Relaxed crystal structures

MgZnSe4 (P21/c), relaxed in r2SCAN+rVV10:
{"group": "P2_1/c", "cell": {"a": 6.353, "b": 6.354, "c": 6.364, "beta": 89.99}, "sites": [["Zn", "2a", 0, 0, 0], ["Mg", "2d", 0.5, 0, 0.5], ["Se", "4e", 0.3867, 0.396, 0.3948], ["Se", "4e", 0.1023, 0.611, 0.8903]]}

Mg2ZnSe6 (P21/c), relaxed in r2SCAN+rVV10:
{"group": "P2_1/c", "cell": {"a": 9.901, "b": 6.39, "c": 6.405, "beta": 103.53}, "sites": [["Zn", "2a", 0, 0, 0], ["Mg", "4e", 0.3271, -0.0026, 0.6222], ["Se", "4e", 0.067, 0.6105, 0.9147], ["Se", "4e", 0.2571, 0.3947, 0.4892], ["Se", "4e", 0.3992, 0.6089, 0.7544]]}

Mg5Zn3Se16 (R-3), relaxed in r2SCAN+rVV10:
{"group": "R-3", "cell": {"a": 9.02, "c": 22.093}, "sites": [["Zn", "9e", 0.5, 0, 0], ["Mg", "3a", 0, 0, 0], ["Mg", "3b", 0, 0, 0.5], ["Mg", "9d", 0.5, 0, 0.5], ["Se", "6c", 0, 0, 0.1967], ["Se", "6c", 0, 0, 0.3041], ["Se", "18f", 0.5934, 0.9058, 0.0991], ["Se", "18f", 0.7331, 0.7582, 0.0644]]}

Mg5Zn3Se16 (R-3), relaxed in r2SCAN:
{"group": "R-3", "cell": {"a": 9.065, "c": 22.198}, "sites": [["Zn", "9e", 0.5, 0, 0], ["Mg", "3a", 0, 0, 0], ["Mg", "3b", 0, 0, 0.5], ["Mg", "9d", 0.5, 0, 0.5], ["Se", "6c", 0, 0, 0.1969], ["Se", "6c", 0, 0, 0.3038], ["Se", "18f", 0.5937, 0.9055, 0.099], ["Se", "18f", 0.7329, 0.7586, 0.0645]]}

ZnRh2Se4 (Fd-3m), relaxed in r2SCAN+rVV10:
{"group": "Fd-3m", "origin": 2, "cell": {"a": 10.41}, "sites": [["Zn", "8a", 0.125, 0.125, 0.125], ["Rh", "16d", 0.5, 0.5, 0.5], ["Se", "32e", 0.2619, 0.2619, 0.2619]]}

ZnIr2Se4 (Fd-3m), relaxed in r2SCAN+rVV10:
{"group": "Fd-3m", "origin": 2, "cell": {"a": 10.456}, "sites": [["Zn", "8a", 0.125, 0.125, 0.125], ["Ir", "16d", 0.5, 0.5, 0.5], ["Se", "32e", 0.2628, 0.2628, 0.2628]]}

ZnCo2Se4 (Fd-3m), relaxed in r2SCAN+rVV10:
{"group": "Fd-3m", "origin": 2, "cell": {"a": 10.074}, "sites": [["Zn", "8a", 0.125, 0.125, 0.125], ["Co", "16d", 0.5, 0.5, 0.5], ["Se", "32e", 0.2642, 0.2642, 0.2642]]}

ZnCo2Se4 (C2/m), relaxed in r2SCAN+rVV10:
{"group": "I2/m", "cell": {"a": 6.234, "b": 3.582, "c": 11.103, "beta": 90.35}, "sites": [["Zn", "2a", 0, 0, 0], ["Co", "4i", 0.9901, 0, 0.2509], ["Se", "4i", 0.3279, 0, 0.3617], ["Se", "4i", 0.3387, 0, 0.859]]}

ZnCo2Se4 (P3m1), relaxed in r2SCAN+rVV10:
{"group": "P3m1", "cell": {"a": 3.633, "c": 12.413}, "sites": [["Co", "1a", 0, 0, 0.5], ["Co", "1c", "2/3", "1/3", 0.782], ["Zn", "1b", "1/3", "2/3", 0.2082], ["Se", "1b", "1/3", "2/3", 0.4044], ["Se", "1c", "2/3", "1/3", 0.1173], ["Se", "1c", "2/3", "1/3", 0.594], ["Se", "1b", "1/3", "2/3", 0.8569]]}
